Relaxed structures from a DFT study of interstitial H in amorphous In-Ga-Zn oxide (In:Ga:Zn = 4:2:3)

They can include metastable forms and reference structures, such as a clean host or a free molecule. Learned potentials proposed many of the starting structures, and made any amorphous part.

A periodic cell (Ga16HIn32O96Zn24, charge +1), relaxed in r2SCAN:
169
Lattice="12.9333 0 0 0 12.9333 0 0 0 12.9333" pbc="T T T"
In 5.177 7.748 0.026
O 10.506 9.806 0.001
Zn 2.938 4.777 0.274
Zn 3.748 1.704 0.396
O 2.041 0.722 0.512
Zn 9.926 1.184 0.524
Ga 11.3 8.207 0.478
O 5.288 0.62 0.655
O 0.176 8.607 0.659
Zn 8.777 10.613 0.698
Ga 6.95 1.395 0.817
O 1.378 5.741 0.757
In 11.63 11.457 1.032
O 6.948 3.175 1.085
Zn 5.474 4.368 1.348
O 8.828 5.613 1.255
O 9.696 12.314 1.294
Zn 1.831 7.544 1.392
O 6.581 8.277 1.425
In 3.492 10.225 1.423
O 0.207 2.574 1.531
O 3.718 3.381 1.482
O 3.679 8.117 1.639
O 11.736 4.969 1.766
O 9.845 2.539 1.987
O 10.51 7.736 2.058
Zn 1.081 0.882 2.245
Ga 11.572 3.144 2.207
Zn 7.534 6.839 2.253
Ga 10.316 5.973 2.358
O 5.247 10.813 2.407
O 12.581 12.636 2.43
Zn 5.35 12.728 2.377
O 7.259 0.628 2.506
Zn 0.572 5.374 2.529
O 8.233 10.442 2.525
In 8.188 3.87 2.613
O 6.54 5.275 2.775
Ga 6.628 9.468 2.817
O 11.366 10.215 2.778
Zn 0.205 9.092 2.856
O 1.977 10.147 2.878
Ga 8.465 12.26 3
O 0.935 7.217 3.17
In 3.18 3.393 3.528
O 1.984 1.662 3.745
Zn 4.065 7.968 3.703
O 7.94 8.07 3.734
In 9.805 9.029 3.664
O 9.603 5.219 3.878
O 3.779 5.971 3.941
O 11.677 2.754 3.994
O 1.367 4.385 3.986
O 5.121 3.22 4.135
O 9.895 12.771 4.064
O 4.835 0.25 4.191
In 12.038 11.752 4.247
Zn 6.287 1.631 4.404
O 8.027 2.769 4.444
O 5.607 9.166 4.408
In 9.924 1.866 4.479
In 5.559 5.141 4.636
Zn 0.495 2.692 4.683
O 7.458 11.946 4.721
O 12.849 9.738 4.784
O 10.894 7.547 4.861
In 1.928 6.336 4.952
In 1.936 10.189 5.024
In 5.529 11.274 5.071
In 2.896 0.423 5.224
O 1.028 12.265 5.193
O 2.943 8.286 5.315
Ga 10.243 5.931 5.497
Zn 6.958 8.058 5.466
O 9.487 9.843 5.598
O 3.535 11.35 5.687
O 6.584 6.246 5.91
Ga 12.148 8.465 5.874
In 9.216 11.851 5.976
O 3.301 2.269 6.102
O 0.523 7.252 6.229
O 11.314 12.265 6.165
O 11.463 4.849 6.347
O 6.359 1.785 6.427
O 0.129 1.982 6.511
Zn 7.97 2.954 6.537
O 9.741 2.043 6.593
O 1.977 4.915 6.716
O 9.326 6.596 7.027
Ga 4.801 2.562 7.136
Zn 1.707 2.954 7.126
In 0.162 12.79 7.104
O 7.199 8.844 7.245
Zn 2.787 8.364 7.287
O 1.607 10.015 7.308
O 5.574 11.466 7.318
O 4.772 4.411 7.356
In 9.42 8.734 7.378
In 11.43 3.024 7.472
O 11.531 9.091 7.477
In 0.101 5.781 7.571
O 2.241 0.193 7.658
Zn 6.539 0.205 7.651
Zn 6.449 5.554 7.685
O 8.366 12.494 7.725
In 3.261 11.313 7.87
O 7.64 4.084 8.012
Ga 5.932 9.823 8.118
Ga 3.247 5.093 8.158
Zn 9.514 0.917 8.348
O 2.383 6.86 8.387
O 4.101 9.439 8.413
O 4.939 1.305 8.579
O 0.028 3.976 8.624
Ga 9.914 5.77 8.604
O 11.556 6.547 8.848
In 0.107 9.748 8.79
O 2.589 3.124 8.852
O 10.075 3.944 8.922
O 12.712 11.798 8.919
O 11.191 1.506 9.147
O 5.872 6.6 9.16
O 9.069 8.94 9.416
In 2.872 1.114 9.47
O 8.108 1.65 9.706
Ga 8.116 3.618 9.759
In 7.371 7.806 9.934
O 6.252 9.665 9.927
O 8.766 6.171 9.99
O 3.307 5.298 10.088
O 3.149 11.798 10.089
In 1.308 4.248 10.231
O 1.643 8.994 10.226
Ga 2.384 7.13 10.261
In 5.837 1.662 10.463
Zn 11.983 7.268 10.516
O 9.914 12.175 10.534
In 11.948 12.904 10.5
O 6.373 3.678 10.576
O 11.922 9.232 10.577
O 1.026 0.953 10.738
In 10.891 3.04 10.686
In 3.655 9.771 10.71
O 6.578 12.552 10.703
In 5.312 5.479 10.834
In 9.972 10.093 10.842
Ga 8.36 0.156 10.903
O 0.806 6.293 10.856
O 3.928 1.659 11.281
O 3.841 7.739 11.277
O 9.105 3.817 11.42
Ga 6.412 10.817 11.384
H 3 2.819 11.559
O 12.558 3.881 11.596
O 6.926 6.86 11.832
O 2.243 3.392 11.947
Zn 0.573 9.609 11.899
O 8.111 10.476 11.906
In 1.918 12.281 11.865
O 11.371 1.41 12.096
In 8.858 5.78 12.078
O 12.765 11.607 12.14
O 11.036 6.738 12.257
O 5.062 10.036 12.366
O 8.229 1.022 12.508
In 0.512 2.119 12.501
Zn 12.693 5.56 12.613
O 2.396 10.401 12.578
O 4.705 5.562 12.898

A periodic cell (Ga16HIn32O96Zn24, charge +1), relaxed in HSE06:
169
Lattice="12.9333 0 0 0 12.9333 0 0 0 12.9333" pbc="T T T"
In 5.171 7.755 0.001
Zn 2.944 4.779 0.255
Zn 3.74 1.701 0.383
O 2.028 0.732 0.504
Zn 9.926 1.186 0.523
Ga 11.296 8.209 0.484
O 5.286 0.646 0.675
O 0.168 8.617 0.667
Zn 8.793 10.645 0.689
Ga 6.953 1.392 0.829
O 1.378 5.731 0.755
In 11.633 11.438 1.049
O 6.959 3.168 1.102
O 8.834 5.616 1.246
Zn 5.488 4.369 1.321
O 9.729 12.319 1.304
Zn 1.821 7.536 1.385
O 6.548 8.263 1.423
In 3.461 10.214 1.436
O 0.167 2.54 1.515
O 3.722 3.392 1.474
O 3.667 8.122 1.611
O 11.737 4.964 1.8
O 9.838 2.557 1.975
O 10.505 7.732 2.059
Zn 1.066 0.877 2.237
Ga 11.559 3.144 2.216
Zn 7.53 6.843 2.245
O 5.23 10.805 2.339
Ga 10.313 5.971 2.355
O 12.621 12.57 2.445
Zn 5.367 12.71 2.38
O 7.26 0.61 2.505
Zn 0.575 5.381 2.535
O 8.216 10.452 2.505
In 8.194 3.87 2.616
O 6.548 5.267 2.766
Ga 6.612 9.482 2.787
O 11.358 10.202 2.799
Zn 0.215 9.088 2.879
O 1.994 10.127 2.914
Ga 8.458 12.252 3.017
O 0.95 7.213 3.175
In 3.166 3.374 3.498
O 1.986 1.653 3.743
Zn 4.044 8.002 3.701
O 7.934 8.085 3.719
In 9.8 9.018 3.67
O 9.596 5.231 3.878
O 3.777 6.015 3.941
O 11.668 2.717 3.99
O 1.387 4.38 3.984
O 9.88 12.779 4.074
O 4.841 0.238 4.2
O 5.08 3.241 4.158
In 12.051 11.733 4.257
Zn 6.261 1.656 4.421
O 8.03 2.767 4.438
O 5.6 9.202 4.382
In 9.915 1.861 4.498
In 5.541 5.163 4.598
Zn 0.488 2.689 4.683
O 7.462 11.911 4.725
O 12.863 9.738 4.802
O 10.896 7.547 4.865
In 1.941 6.343 4.956
In 1.942 10.194 5.053
In 5.535 11.279 5.099
In 2.899 0.417 5.22
O 1.04 12.263 5.211
O 2.939 8.299 5.335
Zn 6.94 8.064 5.447
Ga 10.246 5.933 5.497
O 9.515 9.838 5.604
O 3.539 11.36 5.705
O 6.534 6.253 5.897
Ga 12.152 8.459 5.877
In 9.227 11.835 5.968
O 3.293 2.23 6.134
O 11.325 12.265 6.148
O 0.514 7.229 6.212
O 11.457 4.838 6.34
O 6.352 1.798 6.441
O 0.128 1.987 6.518
O 9.75 2.06 6.597
Zn 7.97 2.948 6.553
O 1.986 4.924 6.724
O 9.34 6.598 7.034
Zn 1.709 2.958 7.148
In 0.161 12.798 7.102
Ga 4.786 2.551 7.157
O 7.206 8.865 7.21
Zn 2.814 8.384 7.308
O 1.616 10.018 7.332
O 5.585 11.464 7.316
O 4.767 4.39 7.396
In 9.426 8.731 7.378
In 11.435 3.026 7.482
In 0.089 5.768 7.546
O 11.541 9.078 7.481
Zn 6.548 0.202 7.649
O 2.224 0.176 7.697
Zn 6.442 5.541 7.67
O 8.383 12.506 7.693
In 3.259 11.32 7.886
O 7.663 4.096 8.028
Ga 5.952 9.825 8.116
Ga 3.248 5.104 8.162
Zn 9.523 0.917 8.352
O 2.42 6.871 8.39
O 4.118 9.473 8.445
O 4.932 1.292 8.589
O 0.049 3.98 8.602
Ga 9.924 5.767 8.611
O 11.574 6.53 8.839
In 0.097 9.768 8.79
O 2.578 3.108 8.878
O 10.095 3.947 8.927
O 12.684 11.808 8.907
O 11.197 1.516 9.154
O 5.917 6.583 9.174
O 9.08 8.953 9.405
In 2.855 1.106 9.484
O 8.112 1.636 9.71
Ga 8.103 3.587 9.763
In 7.399 7.798 9.942
O 6.336 9.659 9.897
O 8.83 6.22 10.018
O 3.314 5.296 10.086
O 3.121 11.797 10.11
In 1.306 4.251 10.22
O 1.624 8.998 10.232
Ga 2.385 7.131 10.255
In 5.816 1.645 10.461
Zn 11.974 7.274 10.504
O 9.916 12.181 10.52
In 11.943 12.908 10.499
O 6.363 3.651 10.577
O 11.91 9.241 10.565
In 10.883 3.038 10.686
In 3.614 9.781 10.729
O 6.572 12.559 10.699
O 1.012 0.943 10.752
In 5.323 5.463 10.819
O 0.813 6.287 10.842
In 9.968 10.104 10.833
Ga 8.355 0.143 10.915
O 3.917 1.657 11.274
O 3.821 7.752 11.276
Ga 6.421 10.807 11.349
O 9.1 3.827 11.399
H 2.978 2.819 11.552
O 12.555 3.876 11.576
O 6.937 6.854 11.828
O 2.231 3.391 11.937
Zn 0.553 9.618 11.901
O 8.124 10.542 11.895
In 1.898 12.285 11.878
O 11.364 1.419 12.08
In 8.859 5.776 12.077
O 12.754 11.61 12.151
O 11.055 6.74 12.265
O 5.072 10.017 12.303
O 8.224 1.007 12.518
In 0.499 2.124 12.49
Zn 12.709 5.563 12.588
O 2.396 10.422 12.597
O 4.714 5.562 12.87
O 10.506 9.803 12.926

A periodic cell (Ga16HIn32O96Zn24, charge -1), relaxed in r2SCAN:
169
Lattice="12.9333 0 0 0 12.9333 0 0 0 12.9333" pbc="T T T"
O 4.656 5.622 0.017
In 5.154 7.784 0.045
Zn 3.578 1.926 0.181
Zn 2.881 4.772 0.252
O 2.008 0.724 0.548
Zn 9.91 1.148 0.471
Ga 11.383 8.204 0.476
O 5.216 0.895 0.61
Zn 8.847 10.515 0.622
Ga 6.954 1.5 0.705
O 0.237 8.679 0.673
O 1.347 5.79 0.763
O 6.972 3.273 1.039
In 11.689 11.484 1.012
O 9.694 12.269 1.198
O 8.834 5.654 1.282
Zn 5.454 4.401 1.371
Zn 1.823 7.576 1.386
O 0.202 2.595 1.549
O 3.705 3.451 1.509
O 6.518 8.28 1.485
In 3.45 10.306 1.453
O 3.646 8.2 1.643
O 11.722 4.957 1.791
O 9.823 2.548 1.889
O 10.589 7.732 2.066
Zn 1.058 0.886 2.244
Ga 11.54 3.119 2.182
O 7.279 0.597 2.315
Zn 7.513 6.858 2.282
Zn 5.334 12.9 2.316
Ga 10.322 5.977 2.387
O 8.244 10.435 2.446
O 5.227 10.946 2.364
Zn 0.554 5.399 2.519
O 12.527 12.676 2.476
In 8.182 3.863 2.617
O 6.55 5.287 2.81
Ga 6.598 9.575 2.769
O 11.354 10.256 2.777
Ga 8.488 12.274 2.847
Zn 0.202 9.148 2.858
O 1.942 10.24 2.911
O 0.918 7.255 3.166
In 3.172 3.359 3.524
In 9.83 9.016 3.627
Zn 4.081 8.031 3.675
O 7.967 8.086 3.727
O 1.958 1.658 3.763
O 9.616 5.202 3.904
O 3.815 6.057 3.919
O 11.618 2.72 3.966
O 1.386 4.416 3.957
O 9.855 12.757 4.023
O 5.105 3.274 4.146
O 4.833 0.34 4.189
In 11.974 11.797 4.302
O 7.983 2.707 4.383
O 5.605 9.245 4.358
Zn 6.238 1.715 4.536
In 9.87 1.857 4.508
Zn 0.452 2.768 4.627
O 7.412 11.914 4.576
In 5.545 5.178 4.661
O 12.796 9.771 4.793
In 1.956 6.375 4.908
O 10.889 7.52 4.874
In 5.481 11.36 5.041
In 1.882 10.228 5.062
In 2.799 0.465 5.299
O 2.945 8.346 5.269
O 0.916 12.279 5.288
Zn 6.951 8.097 5.404
Ga 10.306 5.883 5.525
O 9.556 9.805 5.566
O 3.5 11.412 5.68
O 6.569 6.297 5.932
Ga 12.15 8.451 5.86
In 9.055 11.751 5.862
O 3.345 2.294 6.113
O 0.563 7.282 6.2
O 11.151 12.388 6.248
O 11.617 4.862 6.3
O 0.218 2.058 6.417
O 6.396 1.89 6.555
O 9.796 2.162 6.588
O 2.107 4.987 6.649
Zn 8.038 2.88 6.889
Zn 1.741 3.06 7.09
O 9.365 6.503 7.069
O 7.242 8.909 7.134
Zn 2.825 8.336 7.24
In 0.057 12.893 7.234
Ga 4.767 2.57 7.26
In 9.443 8.66 7.343
O 1.625 9.96 7.295
O 5.657 11.525 7.282
O 4.854 4.432 7.408
In 11.577 3.072 7.484
O 11.541 9.061 7.468
O 2.186 0.18 7.625
In 0.209 5.84 7.597
Zn 6.516 5.589 7.697
O 8.444 12.559 7.652
Zn 6.606 0.284 7.81
Zn 10.057 0.545 7.888
In 3.248 11.292 7.857
Ga 5.977 9.847 8.048
O 7.768 4.2 8.25
Ga 3.291 5.109 8.161
O 4.163 9.406 8.266
O 2.36 6.87 8.387
O 4.844 1.218 8.598
O 0.28 3.998 8.559
O 11.658 1.19 8.67
Ga 9.951 5.7 8.688
O 2.746 3.151 8.792
O 11.608 6.545 8.819
In 0.144 9.654 8.792
O 10.338 3.921 8.951
O 12.748 11.664 8.957
O 5.997 6.56 9.239
O 8.997 9.089 9.303
In 2.766 1.144 9.394
O 7.539 1.593 9.577
Ga 7.718 3.455 9.942
O 6.202 9.632 9.875
In 7.433 7.85 10.018
O 3.148 11.638 9.971
O 3.311 5.323 10.082
O 9.034 6.43 10.116
H 9.755 1.515 10.209
O 1.677 8.961 10.248
In 1.402 4.159 10.306
Ga 2.367 7.116 10.276
Zn 11.986 7.184 10.534
In 11.991 12.848 10.501
In 5.639 1.357 10.595
O 11.957 9.149 10.585
O 9.945 12.093 10.573
Ga 8.478 0.336 10.714
O 1.002 0.937 10.69
O 6.019 3.521 10.727
In 3.736 9.737 10.674
In 10.708 2.974 10.791
In 10.03 10.021 10.806
O 6.75 12.402 10.799
In 5.27 5.495 10.896
O 0.825 6.233 10.87
O 3.874 7.713 11.247
O 3.737 1.057 11.274
O 8.88 3.885 11.355
Ga 6.552 10.682 11.384
O 12.441 3.846 11.557
In 2.121 12.379 11.814
O 6.918 6.841 11.871
Zn 0.632 9.688 11.889
O 8.146 9.971 11.905
O 2.215 3.344 12.043
O 11.448 1.326 12.145
In 8.848 5.829 12.115
O 12.858 11.604 12.149
O 11.088 6.717 12.306
O 5.14 9.979 12.346
O 8.243 1.124 12.392
In 0.518 2.127 12.5
Zn 12.703 5.485 12.597
O 2.486 10.469 12.553
O 10.611 9.808 12.927

A periodic cell (Ga16HIn32O96Zn24, charge -1), relaxed in HSE06:
169
Lattice="12.9333 0 0 0 12.9333 0 0 0 12.9333" pbc="T T T"
In 5.155 7.797 0.026
Zn 3.576 1.916 0.172
Zn 2.882 4.771 0.234
O 1.999 0.731 0.535
Zn 9.912 1.145 0.452
Ga 11.379 8.21 0.491
O 5.21 0.898 0.616
Zn 8.86 10.538 0.622
Ga 6.948 1.481 0.694
O 0.231 8.689 0.686
O 1.349 5.784 0.766
O 6.969 3.253 1.022
In 11.694 11.466 1.032
O 9.726 12.274 1.212
Zn 5.463 4.399 1.329
O 8.841 5.663 1.276
Zn 1.817 7.57 1.384
O 0.175 2.567 1.535
O 3.709 3.46 1.5
O 6.488 8.27 1.494
In 3.415 10.301 1.472
O 3.637 8.212 1.622
O 9.828 2.583 1.824
O 11.728 4.958 1.821
O 10.588 7.729 2.075
Zn 1.049 0.881 2.236
Ga 11.531 3.122 2.177
O 7.283 0.555 2.278
Zn 7.511 6.862 2.281
O 5.203 10.935 2.316
Zn 5.349 12.881 2.316
Ga 10.322 5.976 2.393
O 8.231 10.437 2.435
Zn 0.561 5.408 2.528
O 12.566 12.616 2.495
In 8.193 3.854 2.57
Ga 6.581 9.592 2.747
O 6.559 5.27 2.784
O 11.345 10.245 2.805
Zn 0.21 9.145 2.884
O 1.953 10.23 2.946
Ga 8.495 12.266 2.853
O 0.936 7.254 3.176
In 3.16 3.343 3.494
In 9.827 9.005 3.642
Zn 4.065 8.062 3.678
O 7.971 8.085 3.725
O 1.964 1.65 3.763
O 11.6 2.681 3.95
O 9.617 5.208 3.907
O 3.817 6.096 3.921
O 1.404 4.41 3.955
O 9.847 12.769 4.036
O 4.847 0.332 4.197
O 5.058 3.294 4.187
O 7.982 2.676 4.291
O 5.605 9.272 4.343
In 11.984 11.787 4.318
Zn 6.228 1.747 4.545
In 9.85 1.864 4.529
Zn 0.436 2.765 4.616
In 5.543 5.2 4.609
O 7.414 11.889 4.572
O 12.811 9.774 4.813
In 1.971 6.378 4.915
O 10.892 7.524 4.885
In 1.888 10.233 5.09
In 5.486 11.367 5.06
In 2.801 0.459 5.3
O 2.939 8.356 5.289
O 0.925 12.281 5.309
Zn 6.943 8.094 5.396
Ga 10.307 5.886 5.527
O 9.566 9.805 5.576
O 3.502 11.422 5.701
In 9.055 11.742 5.848
O 6.519 6.295 5.925
Ga 12.159 8.447 5.866
O 3.344 2.255 6.148
O 0.557 7.259 6.187
O 11.162 12.381 6.241
O 11.607 4.855 6.303
O 0.22 2.072 6.416
O 6.412 1.901 6.565
O 9.797 2.174 6.594
O 2.113 4.991 6.654
Zn 8.053 2.838 7.024
Zn 1.749 3.062 7.093
O 9.377 6.509 7.075
O 7.252 8.908 7.12
In 0.062 12.903 7.238
Ga 4.774 2.562 7.261
Zn 2.838 8.344 7.262
In 9.452 8.661 7.346
O 1.624 9.959 7.316
O 5.675 11.511 7.267
In 11.586 3.074 7.492
O 4.842 4.408 7.459
O 11.551 9.048 7.472
In 0.199 5.834 7.585
O 8.453 12.575 7.617
O 2.176 0.169 7.659
Zn 6.495 5.573 7.691
Zn 6.601 0.263 7.792
Zn 10.085 0.528 7.864
In 3.229 11.29 7.877
Ga 5.986 9.838 8.039
Ga 3.278 5.101 8.174
O 7.762 4.214 8.304
O 4.17 9.43 8.283
O 2.366 6.868 8.393
O 4.844 1.216 8.596
O 0.279 4.015 8.558
O 11.676 1.19 8.654
Ga 9.965 5.705 8.693
O 2.715 3.149 8.817
O 11.622 6.541 8.82
In 0.13 9.671 8.798
O 10.352 3.928 8.95
O 12.726 11.671 8.951
O 6.014 6.548 9.25
O 9.029 9.06 9.308
In 2.76 1.153 9.401
O 7.547 1.614 9.588
O 6.272 9.616 9.841
Ga 7.712 3.468 9.99
In 7.451 7.832 10.008
O 3.131 11.626 9.985
O 3.306 5.325 10.087
O 9.054 6.427 10.129
H 9.77 1.533 10.191
In 1.388 4.17 10.305
Ga 2.358 7.119 10.273
O 1.655 8.964 10.256
Zn 11.979 7.199 10.533
O 9.944 12.103 10.539
In 11.991 12.855 10.498
In 5.637 1.36 10.572
O 11.941 9.165 10.579
Ga 8.469 0.332 10.705
O 1.003 0.925 10.696
In 3.697 9.742 10.7
In 10.705 2.984 10.788
O 6.014 3.52 10.76
In 10.024 10.038 10.802
O 6.741 12.407 10.762
In 5.266 5.493 10.884
O 0.823 6.234 10.871
O 3.851 7.725 11.248
O 3.746 1.057 11.257
Ga 6.559 10.679 11.338
O 8.895 3.9 11.372
O 12.435 3.844 11.552
In 2.113 12.387 11.815
O 6.933 6.85 11.866
Zn 0.61 9.701 11.895
O 8.16 10.029 11.898
O 2.194 3.346 12.033
O 11.451 1.33 12.119
In 8.852 5.84 12.118
O 12.846 11.611 12.162
O 11.099 6.728 12.317
O 5.154 9.961 12.286
O 8.238 1.099 12.384
In 0.511 2.128 12.49
Zn 12.709 5.489 12.588
O 2.49 10.496 12.57
O 4.66 5.633 12.925
O 10.616 9.809 12.929

A periodic cell (Ga16HIn32O96Zn24, charge +1), relaxed in r2SCAN:
169
Lattice="12.9333 0 0 0 12.9333 0 0 0 12.9333" pbc="T T T"
In 5.166 7.762 0.023
O 10.484 9.79 0.015
Zn 3.578 1.971 0.27
Zn 2.902 4.771 0.258
O 2.049 0.686 0.514
Zn 9.887 1.205 0.516
Ga 11.284 8.194 0.491
O 5.13 0.8 0.664
O 0.157 8.6 0.678
Zn 8.754 10.615 0.697
Ga 6.856 1.448 0.784
O 1.364 5.769 0.779
In 11.593 11.461 1.036
O 6.936 3.224 1.072
O 8.836 5.625 1.285
O 9.665 12.325 1.28
Zn 5.452 4.41 1.381
Zn 1.825 7.547 1.427
O 6.578 8.293 1.407
In 3.446 10.233 1.453
O 0.193 2.546 1.554
O 3.707 3.485 1.578
O 3.675 8.132 1.65
O 11.741 4.961 1.781
O 9.838 2.542 1.987
O 10.526 7.726 2.086
Zn 1.08 0.861 2.24
Ga 11.567 3.135 2.216
Zn 7.53 6.852 2.247
Zn 5.221 12.796 2.318
Ga 10.329 5.964 2.392
O 5.212 10.859 2.396
O 12.571 12.62 2.427
O 7.176 0.64 2.466
Zn 0.585 5.353 2.543
O 8.197 10.473 2.522
In 8.186 3.872 2.611
O 6.546 5.293 2.797
Ga 6.608 9.489 2.792
O 11.335 10.219 2.785
Zn 0.164 9.072 2.865
O 1.928 10.143 2.882
Ga 8.414 12.299 2.974
O 0.921 7.21 3.197
In 3.182 3.373 3.605
Zn 4.062 7.96 3.719
O 7.933 8.087 3.718
In 9.799 9.027 3.675
O 1.956 1.651 3.75
O 9.62 5.207 3.91
O 11.672 2.769 4.011
O 1.364 4.387 4.026
O 3.78 5.987 3.981
O 9.857 12.778 4.042
O 4.78 0.265 4.167
O 5.132 3.223 4.204
In 12.016 11.746 4.241
Zn 6.295 1.608 4.351
O 8.037 2.757 4.429
O 5.597 9.173 4.38
In 9.934 1.863 4.495
Zn 0.488 2.687 4.702
In 5.565 5.154 4.655
O 7.417 11.998 4.713
O 12.819 9.721 4.791
O 10.889 7.543 4.884
In 1.917 6.333 4.972
In 1.903 10.177 5.024
In 5.486 11.284 4.996
In 2.854 0.413 5.229
O 0.994 12.246 5.195
O 2.931 8.293 5.323
Zn 6.966 8.072 5.447
Ga 10.273 5.914 5.521
O 9.456 9.847 5.598
O 3.509 11.338 5.659
O 6.592 6.268 5.92
Ga 12.153 8.442 5.897
In 9.191 11.857 5.95
O 3.252 2.287 6.069
O 11.285 12.284 6.147
O 0.526 7.236 6.275
O 6.358 1.775 6.375
O 11.495 4.862 6.41
O 0.137 1.971 6.531
Zn 7.97 2.947 6.509
O 9.758 2.067 6.604
O 2.003 4.906 6.752
Ga 4.786 2.562 7.048
O 9.342 6.592 7.039
In 0.137 12.777 7.103
Zn 1.698 2.955 7.2
O 7.215 8.833 7.234
O 4.786 4.406 7.328
Zn 2.783 8.361 7.289
O 1.596 10 7.316
O 5.559 11.433 7.267
In 9.42 8.732 7.377
Zn 6.528 0.165 7.517
In 11.465 3.025 7.505
O 11.522 9.102 7.482
O 2.242 0.159 7.622
Zn 6.472 5.537 7.681
In 0.159 5.767 7.651
O 8.357 12.51 7.706
In 3.264 11.287 7.841
O 7.638 4.048 7.997
Ga 5.937 9.807 8.09
Ga 3.288 5.12 8.151
Zn 9.499 0.945 8.335
O 2.407 6.865 8.399
O 4.107 9.434 8.425
O 4.93 1.288 8.486
Ga 9.961 5.787 8.602
O 0.124 3.939 8.672
In 0.099 9.739 8.802
O 2.666 3.032 8.892
O 10.116 3.959 8.94
O 11.586 6.561 8.879
O 12.7 11.79 8.919
O 5.856 6.582 9.15
O 11.193 1.501 9.151
O 9.128 8.812 9.446
In 2.869 1.038 9.454
O 8.18 1.69 9.738
Ga 8.199 3.789 9.768
O 8.691 6.005 9.947
In 7.376 7.759 9.915
O 6.325 9.646 9.877
O 3.327 5.271 10.073
O 3.118 11.782 10.092
In 6.029 1.742 10.193
O 1.632 8.971 10.237
In 1.448 4.118 10.332
Ga 2.383 7.105 10.274
O 9.913 12.152 10.539
In 11.937 12.9 10.504
O 6.422 3.732 10.559
Zn 12.035 7.249 10.555
O 11.923 9.215 10.59
O 1.043 0.921 10.735
In 10.915 3.024 10.706
In 3.632 9.761 10.706
O 6.595 12.552 10.662
In 9.967 10.063 10.848
Ga 8.373 0.148 10.924
In 5.311 5.492 10.854
O 0.836 6.245 10.867
O 4.19 1.298 11.222
O 3.856 7.727 11.259
Ga 6.436 10.801 11.319
O 9.154 3.82 11.469
H 4.502 0.45 11.583
O 12.576 3.869 11.601
O 6.957 6.86 11.833
Zn 0.557 9.575 11.915
O 8.116 10.468 11.895
In 1.846 12.24 11.892
O 11.374 1.392 12.106
O 2.312 3.273 12.078
In 8.88 5.78 12.107
O 12.727 11.575 12.142
O 11.021 6.729 12.262
O 5.07 10.055 12.305
O 8.173 1.016 12.523
In 0.546 2.13 12.519
Zn 12.71 5.532 12.616
O 2.386 10.37 12.585
O 4.692 5.588 12.9
